Relaxed crystal structures

C3N3Cl3 (C2/c), relaxed in HSE06+D3:
{"group": "C2/c", "cell": {"a": 12.866, "b": 7.415, "c": 7.55, "beta": 119.54}, "sites": [["C", "4e", 0, 0.1534, 0.25], ["C", "8f", 0.0891, 0.412, 0.2606], ["N", "4e", 0, 0.5094, 0.25], ["N", "8f", 0.0946, 0.2341, 0.2604], ["Cl", "4e", 0, 0.9242, 0.25], ["Cl", "8f", 0.2071, 0.4727, 0.7743]]}

C2N4S2 (C2/m), relaxed in HSE06+D3:
{"group": "C2/m", "cell": {"a": 10.481, "b": 7.371, "c": 4.851, "beta": 139.53}, "sites": [["C", "4g", 0, 0.0975, 0], ["N", "8j", 0.1266, 0.1698, 0.0294], ["S", "4i", 0.2308, 0, 0.0539]]}

C6H6N4 (P-1), relaxed in HSE06+D3:
{"group": "P-1", "cell": {"a": 5.032, "b": 9.364, "c": 5.221, "alpha": 41.35, "beta": 74.61, "gamma": 82.55}, "sites": [["C", "2i", -0.0281, 0.077, 0.0011], ["C", "2i", 0.0392, 0.2976, 0.0125], ["C", "2i", -0.2307, 0.2856, 0.0202], ["N", "2i", 0.1654, 0.1652, -0.001], ["N", "2i", -0.2715, 0.1481, 0.0116], ["H", "2i", 0.3704, 0.1347, 0.0032], ["H", "2i", 0.1492, 0.3874, 0.0147], ["H", "2i", -0.3965, 0.3663, 0.0336]]}

C5H4O3N4 (P1), relaxed in HSE06+D3:
{"group": "P1", "cell": {"a": 6.731, "b": 7.77, "c": 4.822, "alpha": 54.83, "beta": 48.2, "gamma": 69.35}, "sites": [["C", "1a", -0.0403, -0.0715, 0], ["C", "1a", 0.1322, -0.0163, -0.0008], ["C", "1a", -0.0767, 0.2997, -0.0142], ["C", "1a", -0.2446, 0.061, -0.0099], ["C", "1a", 0.2513, -0.325, 0.0048], ["N", "1a", -0.2448, 0.2408, -0.0149], ["N", "1a", 0.0377, -0.2619, 0.0025], ["N", "1a", 0.1182, 0.1633, -0.0063], ["N", "1a", 0.3095, -0.1684, 0.002], ["O", "1a", -0.1017, 0.465, -0.0211], ["O", "1a", -0.4115, 0.0311, -0.0132], ["O", "1a", 0.3678, -0.487, 0.0102], ["H", "1a", -0.3876, 0.3477, -0.0202], ["H", "1a", -0.5439, -0.1671, 0.0097], ["H", "1a", 0.2543, 0.201, -0.0179], ["H", "1a", -0.0434, -0.3536, 0.0075]]}

C4H4O2N4 (Fmmm), relaxed in HSE06+D3:
{"group": "Fmmm", "cell": {"a": 6.235, "b": 7.207, "c": 11.576}, "sites": [["C", "8h", 0, 0.093, 0], ["C", "8i", 0, 0, 0.1817], ["H", "16m", 0, 0.2125, 0.3554], ["O", "8i", 0, 0, 0.2899], ["N", "16m", 0, 0.1537, 0.1126]]}

C4H5O2N3 (P1), relaxed in HSE06+D3:
{"group": "P1", "cell": {"a": 6.189, "b": 6.57, "c": 4.544, "alpha": 133.18, "beta": 84.33, "gamma": 106.02}, "sites": [["C", "1a", -0.1991, -0.0971, 0.0933], ["C", "1a", 0.0512, 0.2323, 0.0365], ["C", "1a", 0.2345, 0.1215, -0.0041], ["C", "1a", 0.1881, -0.0901, -0.0013], ["N", "1a", -0.0217, -0.1974, 0.0399], ["N", "1a", -0.1539, 0.1159, 0.0879], ["N", "1a", 0.4514, 0.2284, -0.0531], ["O", "1a", -0.3861, -0.1899, 0.1433], ["O", "1a", 0.0701, 0.4186, 0.0265], ["H", "1a", -0.0418, -0.3548, 0.045], ["H", "1a", -0.2888, 0.1836, 0.0977], ["H", "1a", 0.3153, -0.1858, -0.0307], ["H", "1a", 0.4671, 0.4178, 0.0219], ["H", "1a", 0.4843, 0.0835, -0.3458]]}

C4H8O2N4 (P-1), relaxed in HSE06+D3:
{"group": "P-1", "cell": {"a": 6.318, "b": 5.762, "c": 4.73, "alpha": 97.98, "beta": 91.34, "gamma": 62.59}, "sites": [["C", "2i", 0.088, -0.0919, 0.0684], ["C", "2i", 0.0375, -0.2523, 0.2507], ["N", "2i", 0.3278, -0.1538, 0.0392], ["N", "2i", 0.2274, -0.4629, 0.3193], ["O", "2i", -0.1685, -0.1915, 0.3381], ["H", "2i", 0.3446, -0.0332, -0.086], ["H", "2i", 0.4016, -0.1464, 0.2305], ["H", "2i", 0.203, -0.5829, 0.4404], ["H", "2i", 0.3865, -0.5326, 0.211]]}

C6H4O4N4 (P-1), relaxed in HSE06+D3:
{"group": "P-1", "cell": {"a": 9.113, "b": 6.28, "c": 4.844, "alpha": 53.22, "beta": 62.04, "gamma": 92.32}, "sites": [["C", "2i", 0.0758, 0.0105, -0.0077], ["C", "2i", 0.1739, -0.1705, -0.0105], ["C", "2i", 0.3128, 0.1417, -0.0172], ["N", "2i", 0.1688, 0.1943, -0.0156], ["N", "2i", 0.3148, -0.0776, -0.0189], ["O", "2i", 0.1346, -0.3619, -0.0026], ["O", "2i", 0.4181, 0.2617, -0.0118], ["H", "2i", 0.1391, 0.3484, -0.015], ["H", "2i", 0.4091, -0.1614, -0.0109]]}

C4H8O2N4 (P1), relaxed in HSE06+D3:
{"group": "P1", "cell": {"a": 8.174, "b": 6.152, "c": 3.963, "alpha": 125.29, "beta": 82.64, "gamma": 94.44}, "sites": [["C", "1a", 0.0816, -0.0146, 0], ["C", "1a", 0.1573, -0.2351, -0.0397], ["C", "1a", 0.3568, 0.024, -0.0945], ["C", "1a", -0.0817, 0.0266, 0.0447], ["N", "1a", 0.2111, 0.136, -0.0363], ["N", "1a", 0.3234, -0.2011, -0.1033], ["N", "1a", -0.1567, 0.2254, 0.0786], ["N", "1a", 0.5896, -0.4124, -0.0374], ["O", "1a", 0.0943, -0.4179, -0.0237], ["O", "1a", 0.4966, 0.1008, -0.138], ["H", "1a", 0.1972, 0.301, -0.0312], ["H", "1a", 0.4217, -0.3048, -0.1075], ["H", "1a", -0.1616, -0.1158, 0.0615], ["H", "1a", -0.0904, 0.3537, 0.0324], ["H", "1a", -0.2777, 0.2014, 0.0347], ["H", "1a", 0.5506, -0.5771, -0.0468], ["H", "1a", 0.6945, -0.4626, -0.2326], ["H", "1a", 0.6131, -0.2649, 0.2566]]}

C4H8O2N4 (P1), relaxed in r2SCAN+D4:
{"group": "P1", "cell": {"a": 8.136, "b": 6.17, "c": 3.684, "alpha": 123.38, "beta": 85.56, "gamma": 94.03}, "sites": [["C", "1a", 0.0816, -0.0146, 0], ["C", "1a", 0.1559, -0.2372, -0.0504], ["C", "1a", 0.3569, 0.0249, -0.0934], ["C", "1a", -0.0818, 0.0288, 0.0469], ["N", "1a", 0.2115, 0.1388, -0.0272], ["N", "1a", 0.3225, -0.2039, -0.1163], ["N", "1a", -0.1541, 0.2321, 0.0926], ["N", "1a", 0.591, -0.4082, -0.0162], ["O", "1a", 0.0921, -0.422, -0.0392], ["O", "1a", 0.497, 0.1038, -0.1331], ["H", "1a", 0.1979, 0.3025, -0.0253], ["H", "1a", 0.421, -0.3066, -0.1146], ["H", "1a", -0.1636, -0.114, 0.0561], ["H", "1a", -0.0871, 0.3621, 0.05], ["H", "1a", -0.2767, 0.213, 0.0476], ["H", "1a", 0.5484, -0.5665, -0.0127], ["H", "1a", 0.6964, -0.46, -0.2065], ["H", "1a", 0.616, -0.2607, 0.2916]]}

C4H8O2N4 (P1), relaxed in HSE06+D3:
{"group": "P1", "cell": {"a": 7.767, "b": 6.612, "c": 4.118, "alpha": 101.26, "beta": 129.8, "gamma": 81.54}, "sites": [["C", "1a", -0.1693, -0.0549, 0], ["C", "1a", 0.0371, 0.214, 0.0648], ["C", "1a", 0.1817, 0.058, 0.0408], ["C", "1a", 0.1476, -0.1401, 0.0186], ["N", "1a", -0.0229, -0.1927, -0.0001], ["N", "1a", -0.1341, 0.1464, 0.0248], ["N", "1a", 0.3348, 0.1285, 0.0287], ["N", "1a", -0.4201, 0.4788, 0.0162], ["O", "1a", -0.3222, -0.1052, -0.0184], ["O", "1a", 0.0656, 0.4001, 0.1169], ["H", "1a", -0.0301, -0.3433, 0.0146], ["H", "1a", -0.2427, 0.2602, 0.0246], ["H", "1a", 0.2504, -0.2675, 0.0134], ["H", "1a", 0.3907, 0.2683, 0.1986], ["H", "1a", 0.4552, 0.0303, 0.056], ["H", "1a", -0.3873, 0.6173, -0.0053], ["H", "1a", -0.5874, 0.4568, -0.2085], ["H", "1a", -0.3805, 0.4929, 0.3063]]}

C4H2N2S2 (P-1), relaxed in HSE06+D3:
{"group": "P-1", "cell": {"a": 6.991, "b": 6.555, "c": 3.863, "alpha": 62.88, "beta": 62.54, "gamma": 64.69}, "sites": [["C", "2i", 0.0244, 0.1038, -0.0509], ["C", "2i", 0.3341, -0.1425, 0.0496], ["N", "2i", 0.2261, 0.0825, -0.0521], ["S", "2i", 0.1981, -0.3415, 0.1544], ["H", "2i", 0.5001, -0.2066, 0.0713]]}
